Relaxed structures from a DFT study of Si3H8 adsorbed on Si-terminated tetragonal WSi2(112) precovered with 9.6 Si per nm²

They can include metastable forms and reference structures, such as a clean host or a free molecule. Learned potentials proposed many of the starting structures, and made any amorphous part.

A slab (Si72W24), relaxed in rev-vdW-DF2 with the first 48 atoms held:
96
Lattice="12.8777 0 0 -3.2607 9.6582 0 0 0 25" pbc="T T F"
Si 3.079 3.092 6
Si 9.518 3.092 6
Si -0.154 6.311 6
Si 6.285 6.311 6
Si 3.051 9.531 6
Si 9.49 9.531 6
Si 5.51 2.3 6.67
Si 11.949 2.3 6.67
Si 2.276 5.519 6.67
Si 8.715 5.519 6.67
Si -0.957 8.739 6.67
Si 5.482 8.739 6.67
W 1.479 1.485 7.322
W 7.918 1.485 7.322
W 4.685 4.705 7.322
W 11.124 4.705 7.322
W 1.451 7.924 7.322
W 7.89 7.924 7.322
Si 3.887 0.671 7.973
Si 10.326 0.671 7.973
Si 0.654 3.89 7.973
Si 7.093 3.89 7.973
Si 3.86 7.109 7.973
Si 10.299 7.109 7.973
Si 3.085 3.098 8.643
Si 9.524 3.098 8.643
Si -0.148 6.317 8.643
Si 6.29 6.317 8.643
Si 3.057 9.537 8.643
Si 9.496 9.537 8.643
W 5.493 2.283 9.294
W 11.932 2.283 9.294
W 2.26 5.503 9.294
W 8.699 5.503 9.294
W -0.973 8.722 9.294
W 5.465 8.722 9.294
Si 1.462 1.468 9.946
Si 7.901 1.468 9.946
Si 4.668 4.688 9.946
Si 11.107 4.688 9.946
Si 1.435 7.907 9.946
Si 7.874 7.907 9.946
Si 3.893 0.676 10.616
Si 10.332 0.676 10.616
Si 0.66 3.896 10.616
Si 7.099 3.896 10.616
Si 3.866 7.115 10.616
Si 10.304 7.115 10.616
W 3.071 3.094 11.285
W 9.532 3.074 11.306
W -0.171 6.298 11.312
W 6.279 6.319 11.269
W 3.047 9.515 11.285
W 9.473 9.534 11.294
Si 5.494 2.276 12.01
Si 11.921 2.283 11.982
Si 2.264 5.492 11.974
Si 8.706 5.504 11.985
Si -0.974 8.721 11.979
Si 5.464 8.726 11.956
Si 1.494 1.484 12.489
Si 4.703 4.69 12.546
Si 1.418 7.914 12.55
Si 7.885 1.499 12.569
Si 11.129 4.68 12.564
Si 7.879 7.919 12.596
W 3.875 0.686 13.207
W 7.1 3.901 13.151
W 3.908 7.118 13.226
W 10.289 0.7 13.292
W 0.721 3.841 13.26
W 10.334 7.151 13.286
Si 6.399 6.311 13.804
Si 2.999 9.486 13.844
Si 3.181 3.145 13.864
Si 9.389 3.159 13.915
Si -0.131 6.27 13.934
Si 9.385 9.512 13.876
Si -0.725 2.221 14.731
Si 5.56 8.469 14.706
Si -1.055 8.766 14.749
Si 10.455 5.065 14.937
Si 1.972 7.247 14.902
Si 1.504 1.426 15.014
Si 4.29 5.159 14.964
Si 8.008 0.991 15.147
Si 6.341 2.631 15.239
Si 8.52 6.291 15.206
Si 1.887 4.986 15.456
Si 1.01 9.272 15.654
Si 7.538 9.271 15.673
Si 4.098 1.966 15.812
Si -0.342 4.346 15.813
Si 6.579 4.865 15.865
Si 9.672 8.148 16.024
Si 10.144 1.859 16.081

A slab (Si72W24), relaxed in rev-vdW-DF2 with the first 48 atoms held:
96
Lattice="12.8777 0 0 -3.2607 9.6582 0 0 0 25" pbc="T T F"
Si 3.079 3.092 6
Si 9.518 3.092 6
Si -0.154 6.311 6
Si 6.285 6.311 6
Si 3.051 9.531 6
Si 9.49 9.531 6
Si 5.51 2.3 6.67
Si 11.949 2.3 6.67
Si 2.276 5.519 6.67
Si 8.715 5.519 6.67
Si -0.957 8.739 6.67
Si 5.482 8.739 6.67
W 1.479 1.485 7.322
W 7.918 1.485 7.322
W 4.685 4.705 7.322
W 11.124 4.705 7.322
W 1.451 7.924 7.322
W 7.89 7.924 7.322
Si 3.887 0.671 7.973
Si 10.326 0.671 7.973
Si 0.654 3.89 7.973
Si 7.093 3.89 7.973
Si 3.86 7.109 7.973
Si 10.299 7.109 7.973
Si 3.085 3.098 8.643
Si 9.524 3.098 8.643
Si -0.148 6.317 8.643
Si 6.29 6.317 8.643
Si 3.057 9.537 8.643
Si 9.496 9.537 8.643
W 5.493 2.283 9.294
W 11.932 2.283 9.294
W 2.26 5.503 9.294
W 8.699 5.503 9.294
W -0.973 8.722 9.294
W 5.465 8.722 9.294
Si 1.462 1.468 9.946
Si 7.901 1.468 9.946
Si 4.668 4.688 9.946
Si 11.107 4.688 9.946
Si 1.435 7.907 9.946
Si 7.874 7.907 9.946
Si 3.893 0.676 10.616
Si 10.332 0.676 10.616
Si 0.66 3.896 10.616
Si 7.099 3.896 10.616
Si 3.866 7.115 10.616
Si 10.304 7.115 10.616
W 3.09 3.1 11.304
W 9.507 3.083 11.317
W -0.162 6.31 11.285
W 6.29 6.309 11.304
W 3.061 9.538 11.286
W 9.482 9.531 11.291
Si 5.479 2.311 11.942
Si 11.95 2.278 11.945
Si 2.268 5.509 11.903
Si 8.703 5.51 11.919
Si -0.975 8.732 11.91
Si 5.48 8.718 11.924
Si 7.907 1.476 12.607
Si 1.434 7.896 12.649
Si 7.9 7.918 12.637
Si 1.479 1.471 12.658
Si 4.648 4.706 12.658
Si 11.102 4.696 12.698
W 3.917 0.666 13.167
W 0.695 3.924 13.171
W 3.848 7.142 13.199
W 10.334 7.113 13.225
W 10.325 0.687 13.3
W 7.081 3.932 13.274
Si 2.963 3.072 13.908
Si 9.366 3.05 13.922
Si -0.155 6.266 13.883
Si 6.291 6.327 13.891
Si 2.956 9.438 13.881
Si 9.526 9.515 13.858
Si 5.788 2.044 14.534
Si 11.611 2.864 14.532
Si 5.287 8.981 14.49
Si 8.786 5.562 14.641
Si 2.258 5.652 14.608
Si -0.578 8.566 14.558
Si 3.656 1.433 15.677
Si 0.694 3.256 15.729
Si 6.155 4.561 15.681
Si 9.953 7.768 15.671
Si 7.946 9.62 15.735
Si 4.714 6.902 15.759
Si 0.6 0.858 16.001
Si 3.85 3.829 16.073
Si 7.183 7.332 16.105
Si 1.992 5.062 16.942
Si -0.903 9.179 16.893
Si 8.156 5.365 16.976

A slab (Si72W24), relaxed in rev-vdW-DF2 with the first 48 atoms held:
96
Lattice="12.8777 0 0 -3.2607 9.6582 0 0 0 25" pbc="T T F"
Si 3.079 3.092 6
Si 9.518 3.092 6
Si -0.154 6.311 6
Si 6.285 6.311 6
Si 3.051 9.531 6
Si 9.49 9.531 6
Si 5.51 2.3 6.67
Si 11.949 2.3 6.67
Si 2.276 5.519 6.67
Si 8.715 5.519 6.67
Si -0.957 8.739 6.67
Si 5.482 8.739 6.67
W 1.479 1.485 7.322
W 7.918 1.485 7.322
W 4.685 4.705 7.322
W 11.124 4.705 7.322
W 1.451 7.924 7.322
W 7.89 7.924 7.322
Si 3.887 0.671 7.973
Si 10.326 0.671 7.973
Si 0.654 3.89 7.973
Si 7.093 3.89 7.973
Si 3.86 7.109 7.973
Si 10.299 7.109 7.973
Si 3.085 3.098 8.643
Si 9.524 3.098 8.643
Si -0.148 6.317 8.643
Si 6.29 6.317 8.643
Si 3.057 9.537 8.643
Si 9.496 9.537 8.643
W 5.493 2.283 9.294
W 11.932 2.283 9.294
W 2.26 5.503 9.294
W 8.699 5.503 9.294
W -0.973 8.722 9.294
W 5.465 8.722 9.294
Si 1.462 1.468 9.946
Si 7.901 1.468 9.946
Si 4.668 4.688 9.946
Si 11.107 4.688 9.946
Si 1.435 7.907 9.946
Si 7.874 7.907 9.946
Si 3.893 0.676 10.616
Si 10.332 0.676 10.616
Si 0.66 3.896 10.616
Si 7.099 3.896 10.616
Si 3.866 7.115 10.616
Si 10.304 7.115 10.616
W 3.075 3.102 11.296
W -0.156 6.302 11.292
W 6.284 6.316 11.311
W 3.067 9.527 11.283
W 9.479 9.544 11.3
W 9.518 3.095 11.351
Si 5.476 2.299 11.937
Si 11.955 2.278 11.92
Si 2.255 5.514 11.913
Si -0.955 8.728 11.896
Si 5.47 8.721 11.95
Si 8.712 5.498 12.013
Si 1.482 1.459 12.642
Si 7.91 1.458 12.573
Si 4.654 4.713 12.626
Si 11.106 4.731 12.644
Si 7.895 7.938 12.604
Si 1.427 7.901 12.698
W 10.365 7.166 13.149
W 3.937 0.673 13.155
W 0.673 3.924 13.182
W 7.05 3.895 13.25
W 3.842 7.119 13.188
W 10.339 0.709 13.268
Si 2.981 3.049 13.899
Si -0.15 6.297 13.934
Si 6.317 6.35 13.885
Si 3.019 9.417 13.883
Si 9.616 9.496 13.904
Si 9.273 2.912 14.028
Si 5.808 1.999 14.51
Si 11.669 2.75 14.477
Si -0.731 8.691 14.542
Si 2.281 5.643 14.63
Si 5.384 8.957 14.587
Si 8.52 7.302 15.076
Si 8.299 4.824 15.414
Si 0.965 3.089 15.623
Si 5.964 4.695 15.646
Si 10.563 6.173 15.576
Si 3.728 1.412 15.669
Si 4.751 6.941 15.714
Si 7.995 9.603 15.753
Si 0.684 0.747 16.054
Si 3.792 3.777 16.111
Si 10.298 3.822 16.2
Si 1.921 4.975 16.93
Si -0.681 9.249 16.892

A slab (H8Si75W24), relaxed in rev-vdW-DF2 with the first 48 atoms held:
107
Lattice="12.8777 0 0 -3.2607 9.6582 0 0 0 27.5" pbc="T T F"
Si 3.079 3.092 6
Si 9.518 3.092 6
Si -0.154 6.311 6
Si 6.285 6.311 6
Si 3.051 9.531 6
Si 9.49 9.531 6
Si 5.51 2.3 6.67
Si 11.949 2.3 6.67
Si 2.276 5.519 6.67
Si 8.715 5.519 6.67
Si -0.957 8.739 6.67
Si 5.482 8.739 6.67
W 1.479 1.485 7.322
W 7.918 1.485 7.322
W 4.685 4.705 7.322
W 11.124 4.705 7.322
W 1.451 7.924 7.322
W 7.89 7.924 7.322
Si 3.887 0.671 7.973
Si 10.326 0.671 7.973
Si 0.654 3.89 7.973
Si 7.093 3.89 7.973
Si 3.86 7.109 7.973
Si 10.299 7.109 7.973
Si 3.085 3.098 8.643
Si 9.524 3.098 8.643
Si -0.148 6.317 8.643
Si 6.29 6.317 8.643
Si 3.057 9.537 8.643
Si 9.496 9.537 8.643
W 5.493 2.283 9.294
W 11.932 2.283 9.294
W 2.26 5.503 9.294
W 8.699 5.503 9.294
W -0.973 8.722 9.294
W 5.465 8.722 9.294
Si 1.462 1.468 9.946
Si 7.901 1.468 9.946
Si 4.668 4.688 9.946
Si 11.107 4.688 9.946
Si 1.435 7.907 9.946
Si 7.874 7.907 9.946
Si 3.893 0.676 10.616
Si 10.332 0.676 10.616
Si 0.66 3.896 10.616
Si 7.099 3.896 10.616
Si 3.866 7.115 10.616
Si 10.304 7.115 10.616
W 3.09 3.099 11.306
W 9.508 3.084 11.315
W -0.161 6.31 11.287
W 6.291 6.31 11.305
W 3.06 9.539 11.287
W 9.483 9.531 11.288
Si 5.48 2.309 11.946
Si 11.949 2.279 11.945
Si 2.268 5.508 11.905
Si 8.704 5.509 11.921
Si -0.974 8.731 11.911
Si 5.479 8.72 11.926
Si 7.908 1.478 12.608
Si 1.435 7.896 12.644
Si 7.903 7.919 12.636
Si 1.48 1.474 12.654
Si 4.649 4.706 12.657
Si 11.102 4.694 12.696
W 3.916 0.665 13.174
W 0.695 3.924 13.174
W 3.848 7.144 13.199
W 10.336 7.11 13.223
W 10.325 0.688 13.288
W 7.08 3.932 13.273
Si 9.533 9.521 13.845
Si 9.362 3.045 13.928
Si 2.963 3.072 13.914
Si -0.156 6.266 13.885
Si 6.293 6.329 13.886
Si 2.947 9.432 13.892
Si 5.78 2.053 14.539
Si 11.608 2.863 14.535
Si 5.279 8.992 14.494
Si 2.255 5.659 14.61
Si -0.576 8.564 14.565
Si 8.793 5.559 14.651
Si 3.646 1.429 15.686
Si 0.697 3.271 15.731
Si 6.155 4.569 15.678
Si 4.701 6.873 15.734
Si 9.962 7.791 15.661
Si 7.946 9.625 15.698
Si 0.566 0.872 16.001
Si 3.851 3.834 16.078
Si 7.157 7.357 16.084
H 8.622 2.255 16.329
H 2.566 8.898 16.654
Si 2.002 5.077 16.946
Si -0.987 9.139 16.9
Si 8.132 5.414 16.984
H 9.386 0.487 17.79
Si 8.73 1.84 17.771
Si 2.715 9.028 18.149
H 5.625 2.603 18.276
H 9.623 2.798 18.487
H 3.837 8.14 18.585
Si 6.602 1.56 18.725
H 1.446 8.576 18.79
H 6.723 1.638 20.216

A slab (H8Si75W24), relaxed in rev-vdW-DF2 with the first 48 atoms held:
107
Lattice="12.8777 0 0 -3.2607 9.6582 0 0 0 27.5" pbc="T T F"
Si 3.079 3.092 6
Si 9.518 3.092 6
Si -0.154 6.311 6
Si 6.285 6.311 6
Si 3.051 9.531 6
Si 9.49 9.531 6
Si 5.51 2.3 6.67
Si 11.949 2.3 6.67
Si 2.276 5.519 6.67
Si 8.715 5.519 6.67
Si -0.957 8.739 6.67
Si 5.482 8.739 6.67
W 1.479 1.485 7.322
W 7.918 1.485 7.322
W 4.685 4.705 7.322
W 11.124 4.705 7.322
W 1.451 7.924 7.322
W 7.89 7.924 7.322
Si 3.887 0.671 7.973
Si 10.326 0.671 7.973
Si 0.654 3.89 7.973
Si 7.093 3.89 7.973
Si 3.86 7.109 7.973
Si 10.299 7.109 7.973
Si 3.085 3.098 8.643
Si 9.524 3.098 8.643
Si -0.148 6.317 8.643
Si 6.29 6.317 8.643
Si 3.057 9.537 8.643
Si 9.496 9.537 8.643
W 5.493 2.283 9.294
W 11.932 2.283 9.294
W 2.26 5.503 9.294
W 8.699 5.503 9.294
W -0.973 8.722 9.294
W 5.465 8.722 9.294
Si 1.462 1.468 9.946
Si 7.901 1.468 9.946
Si 4.668 4.688 9.946
Si 11.107 4.688 9.946
Si 1.435 7.907 9.946
Si 7.874 7.907 9.946
Si 3.893 0.676 10.616
Si 10.332 0.676 10.616
Si 0.66 3.896 10.616
Si 7.099 3.896 10.616
Si 3.866 7.115 10.616
Si 10.304 7.115 10.616
W 3.09 3.098 11.305
W 9.507 3.085 11.317
W -0.162 6.31 11.288
W 6.29 6.309 11.303
W 3.06 9.537 11.288
W 9.484 9.532 11.289
Si 5.48 2.309 11.94
Si 11.949 2.279 11.945
Si 2.268 5.508 11.906
Si 8.702 5.51 11.919
Si -0.975 8.731 11.911
Si 5.479 8.719 11.925
Si 7.907 1.475 12.611
Si 7.9 7.918 12.637
Si 1.478 1.472 12.651
Si 4.649 4.705 12.654
Si 11.101 4.695 12.697
Si 1.435 7.897 12.65
W 3.917 0.664 13.175
W 0.696 3.924 13.174
W 3.849 7.139 13.202
W 10.333 7.113 13.224
W 10.325 0.69 13.287
W 7.081 3.931 13.273
Si 9.363 3.044 13.93
Si 2.961 3.067 13.913
Si -0.157 6.266 13.886
Si 6.286 6.324 13.882
Si 2.955 9.436 13.896
Si 9.525 9.515 13.854
Si 5.763 2.066 14.522
Si 11.612 2.858 14.533
Si 5.288 8.982 14.492
Si 8.803 5.549 14.64
Si 2.249 5.663 14.614
Si -0.586 8.565 14.559
Si 3.609 1.414 15.674
Si 0.709 3.25 15.725
Si 6.175 4.574 15.691
Si 4.696 6.874 15.739
Si 9.938 7.765 15.675
Si 7.935 9.643 15.714
Si 0.582 0.857 15.999
Si 3.871 3.809 16.076
Si 7.165 7.372 16.06
H 8.535 1.958 16.478
H 2.636 8.993 16.544
Si 2.013 5.045 16.945
Si -0.964 9.134 16.897
Si 8.17 5.454 16.978
Si 8.813 1.856 17.954
Si 2.7 9.088 18.049
H 10.242 2.216 18.196
H 5.193 0.654 18.448
H 5.835 8.305 18.404
H 7.936 2.849 18.648
H 2.046 7.876 18.621
Si 4.907 9.415 18.786
H 4.888 9.513 20.281

A slab (H8Si75W24), relaxed in rev-vdW-DF2 with the first 48 atoms held:
107
Lattice="12.8777 0 0 -3.2607 9.6582 0 0 0 27.5" pbc="T T F"
Si 3.079 3.092 6
Si 9.518 3.092 6
Si -0.154 6.311 6
Si 6.285 6.311 6
Si 3.051 9.531 6
Si 9.49 9.531 6
Si 5.51 2.3 6.67
Si 11.949 2.3 6.67
Si 2.276 5.519 6.67
Si 8.715 5.519 6.67
Si -0.957 8.739 6.67
Si 5.482 8.739 6.67
W 1.479 1.485 7.322
W 7.918 1.485 7.322
W 4.685 4.705 7.322
W 11.124 4.705 7.322
W 1.451 7.924 7.322
W 7.89 7.924 7.322
Si 3.887 0.671 7.973
Si 10.326 0.671 7.973
Si 0.654 3.89 7.973
Si 7.093 3.89 7.973
Si 3.86 7.109 7.973
Si 10.299 7.109 7.973
Si 3.085 3.098 8.643
Si 9.524 3.098 8.643
Si -0.148 6.317 8.643
Si 6.29 6.317 8.643
Si 3.057 9.537 8.643
Si 9.496 9.537 8.643
W 5.493 2.283 9.294
W 11.932 2.283 9.294
W 2.26 5.503 9.294
W 8.699 5.503 9.294
W -0.973 8.722 9.294
W 5.465 8.722 9.294
Si 1.462 1.468 9.946
Si 7.901 1.468 9.946
Si 4.668 4.688 9.946
Si 11.107 4.688 9.946
Si 1.435 7.907 9.946
Si 7.874 7.907 9.946
Si 3.893 0.676 10.616
Si 10.332 0.676 10.616
Si 0.66 3.896 10.616
Si 7.099 3.896 10.616
Si 3.866 7.115 10.616
Si 10.304 7.115 10.616
W 3.083 3.095 11.295
W 9.519 3.088 11.326
W -0.162 6.311 11.315
W 6.288 6.309 11.288
W 3.05 9.53 11.317
W 9.484 9.537 11.298
Si 5.492 2.293 11.902
Si 11.947 2.279 11.914
Si 2.27 5.498 11.909
Si 8.695 5.518 11.921
Si -0.988 8.729 11.917
Si 5.476 8.719 11.915
Si 1.47 1.476 12.632
Si 4.682 4.705 12.622
Si 7.889 7.914 12.636
Si 7.907 1.471 12.676
Si 11.111 4.691 12.689
Si 1.436 7.915 12.683
W 3.888 0.666 13.224
W 0.692 3.927 13.22
W 7.12 3.915 13.228
W 3.859 7.111 13.214
W 10.306 7.128 13.238
W 10.326 0.676 13.255
Si 3.077 3.052 13.87
Si -0.208 6.273 13.932
Si 6.266 6.332 13.858
Si 9.48 9.499 13.9
Si 9.474 3.027 13.954
Si 2.987 9.473 13.959
Si 5.66 2.211 14.445
Si 11.879 2.516 14.473
Si 5.349 8.854 14.492
Si 8.987 5.348 14.587
Si 2.111 5.792 14.562
Si -0.744 8.592 14.579
Si 6.424 4.618 15.639
Si 4.451 6.365 15.646
Si 3.135 1.245 15.666
Si 1.321 3.21 15.653
Si 9.574 7.61 15.705
Si 7.796 9.558 15.713
Si 0.343 0.952 16.091
Si 4.201 3.541 16.072
Si 6.806 7.4 16.123
H 2.006 8.407 16.261
H -0.556 5.917 16.649
Si 2.584 5.16 16.882
Si 8.321 5.682 16.94
Si -1.25 9.074 16.912
Si 2.28 8.691 17.716
H 5.272 0.492 17.934
H 3.746 8.471 17.939
Si -0.549 5.855 18.157
H -0.242 4.439 18.541
H -1.938 6.162 18.621
Si 0.978 7.35 19.151
H 1.914 6.569 20.023
H 0.21 8.271 20.052

A slab (H8Si75W24), relaxed in rev-vdW-DF2 with the first 48 atoms held:
107
Lattice="12.8777 0 0 -3.2607 9.6582 0 0 0 27.5" pbc="T T F"
Si 3.079 3.092 6
Si 9.518 3.092 6
Si -0.154 6.311 6
Si 6.285 6.311 6
Si 3.051 9.531 6
Si 9.49 9.531 6
Si 5.51 2.3 6.67
Si 11.949 2.3 6.67
Si 2.276 5.519 6.67
Si 8.715 5.519 6.67
Si -0.957 8.739 6.67
Si 5.482 8.739 6.67
W 1.479 1.485 7.322
W 7.918 1.485 7.322
W 4.685 4.705 7.322
W 11.124 4.705 7.322
W 1.451 7.924 7.322
W 7.89 7.924 7.322
Si 3.887 0.671 7.973
Si 10.326 0.671 7.973
Si 0.654 3.89 7.973
Si 7.093 3.89 7.973
Si 3.86 7.109 7.973
Si 10.299 7.109 7.973
Si 3.085 3.098 8.643
Si 9.524 3.098 8.643
Si -0.148 6.317 8.643
Si 6.29 6.317 8.643
Si 3.057 9.537 8.643
Si 9.496 9.537 8.643
W 5.493 2.283 9.294
W 11.932 2.283 9.294
W 2.26 5.503 9.294
W 8.699 5.503 9.294
W -0.973 8.722 9.294
W 5.465 8.722 9.294
Si 1.462 1.468 9.946
Si 7.901 1.468 9.946
Si 4.668 4.688 9.946
Si 11.107 4.688 9.946
Si 1.435 7.907 9.946
Si 7.874 7.907 9.946
Si 3.893 0.676 10.616
Si 10.332 0.676 10.616
Si 0.66 3.896 10.616
Si 7.099 3.896 10.616
Si 3.866 7.115 10.616
Si 10.304 7.115 10.616
W 3.088 3.092 11.307
W 9.511 3.084 11.311
W -0.161 6.314 11.306
W 6.287 6.311 11.297
W 3.053 9.53 11.307
W 9.485 9.534 11.295
Si 5.486 2.299 11.906
Si 11.95 2.277 11.94
Si 2.264 5.501 11.906
Si 8.696 5.516 11.91
Si -0.979 8.733 11.917
Si 5.479 8.725 11.916
Si 1.466 1.483 12.641
Si 4.656 4.696 12.635
Si 7.893 7.924 12.632
Si 7.901 1.468 12.658
Si 11.102 4.68 12.697
Si 1.441 7.913 12.694
W 3.906 0.673 13.219
W 0.69 3.926 13.2
W 7.106 3.93 13.238
W 3.861 7.12 13.213
W 10.315 7.108 13.222
W 10.336 0.697 13.27
Si 2.946 3.039 13.941
Si 9.395 3.031 13.918
Si -0.178 6.277 13.907
Si 6.255 6.339 13.864
Si 2.996 9.486 13.937
Si 9.524 9.476 13.87
Si 5.619 2.235 14.444
Si 11.666 2.716 14.523
Si 5.344 8.885 14.484
Si 8.933 5.409 14.583
Si 2.186 5.68 14.559
Si -0.702 8.571 14.57
Si 3.264 1.248 15.684
Si 6.374 4.614 15.672
Si 4.481 6.479 15.671
Si 9.704 7.619 15.707
Si 7.917 9.611 15.706
Si 0.597 3.31 15.86
Si 0.523 0.89 16.004
Si 4.067 3.596 16.042
Si 6.872 7.426 16.067
H 7.821 2.262 16.352
H 2.706 8.874 16.634
Si 2.635 5.341 16.91
Si 8.348 5.718 16.928
Si -1.131 9.025 16.909
H 9.355 0.814 17.533
Si 8.009 1.477 17.618
Si 3.066 9.528 17.943
H 5.096 0.553 18.457
H 8.027 2.433 18.766
H 4.997 7.202 18.947
Si 3.857 7.978 19.523
H 2.795 7.046 19.997
H 4.367 8.766 20.689
